Relaxed point defects in Hf2NaN3 (P63/mmc)

Each is one defect in a periodic cell, named by the atoms that it adds and removes. Nearby atoms may have rearranged, and its site needn't be the most stable one. Unless it was free, the lattice is the bulk crystal's, which may come from another functional.

One interstitial He atom (HeHf28N42Na14), relaxed in r2SCAN with the lattice free:
85
Lattice="6.4751 5.6076 0 1.6188 -8.4114 0 0 0 -16.7647" pbc="T T T"
N 3.238 -5.612 -16.759
N 1.62 -2.81 -16.757
N 4.857 -2.808 -16.758
N 0.002 -0.003 -16.759
N 3.238 -0.003 -16.759
N 6.474 -0.003 -16.757
N 4.859 2.801 -16.757
Hf 1.62 -6.546 -15.335
Hf 3.238 -3.742 -15.336
Hf 6.476 -3.742 -15.336
Hf 1.62 -0.939 -15.335
Hf 4.858 -0.938 -15.336
Hf 3.239 1.866 -15.335
Hf 6.476 1.865 -15.336
N 1.62 -4.677 -14.365
N 4.858 -4.677 -14.366
N 3.239 -1.873 -14.366
N 6.476 -1.873 -14.366
N 1.62 0.931 -14.365
N 4.857 0.931 -14.365
N 6.476 3.735 -14.365
Na 3.239 -5.611 -12.577
Na 1.62 -2.809 -12.577
Na 4.857 -2.808 -12.577
Na 0 -0.004 -12.577
Na 3.239 -0.004 -12.577
Na 6.475 -0.003 -12.577
Na 4.858 2.801 -12.577
N 1.62 -4.677 -10.789
N 4.858 -4.677 -10.788
N 3.239 -1.873 -10.788
N 6.476 -1.873 -10.788
N 1.62 0.931 -10.789
N 4.857 0.931 -10.789
N 6.476 3.735 -10.789
Hf 1.62 -6.546 -9.819
Hf 3.238 -3.742 -9.817
Hf 6.476 -3.742 -9.817
Hf 1.62 -0.939 -9.819
Hf 4.858 -0.938 -9.817
Hf 3.239 1.866 -9.819
Hf 6.476 1.865 -9.818
N 3.238 -5.612 -8.395
N 1.62 -2.81 -8.397
N 4.857 -2.808 -8.395
N 0.002 -0.003 -8.395
N 3.238 -0.003 -8.395
N 6.474 -0.003 -8.397
N 4.859 2.801 -8.397
Hf 1.618 -4.678 -6.973
Hf 4.859 -4.677 -6.973
Hf 3.237 -1.874 -6.973
Hf 6.476 -1.871 -6.973
Hf 1.62 0.931 -6.979
Hf 4.858 0.933 -6.973
Hf 6.478 3.733 -6.973
N 1.613 -6.542 -6.01
N 3.238 -3.74 -5.997
N 6.475 -3.743 -5.997
N 1.62 -0.946 -6.01
N 4.859 -0.939 -5.997
N 3.245 1.869 -6.01
N 6.476 1.865 -5.997
Na 3.237 -5.488 -4.195
Na 7.989 -2.871 -4.195
Na 1.608 -2.791 -4.195
Na 4.857 -2.808 -4.195
Na 3.346 -0.064 -4.195
Na 6.497 -0.002 -4.195
He 1.62 0.931 -4.195
Na 4.849 2.781 -4.195
N 1.613 -6.542 -2.379
N 3.238 -3.74 -2.392
N 6.475 -3.743 -2.392
N 1.62 -0.946 -2.379
N 4.859 -0.939 -2.392
N 3.245 1.869 -2.379
N 6.476 1.865 -2.392
Hf 1.618 -4.678 -1.416
Hf 4.859 -4.677 -1.416
Hf 3.237 -1.874 -1.416
Hf 6.476 -1.871 -1.416
Hf 1.62 0.931 -1.41
Hf 4.858 0.933 -1.416
Hf 6.478 3.733 -1.416
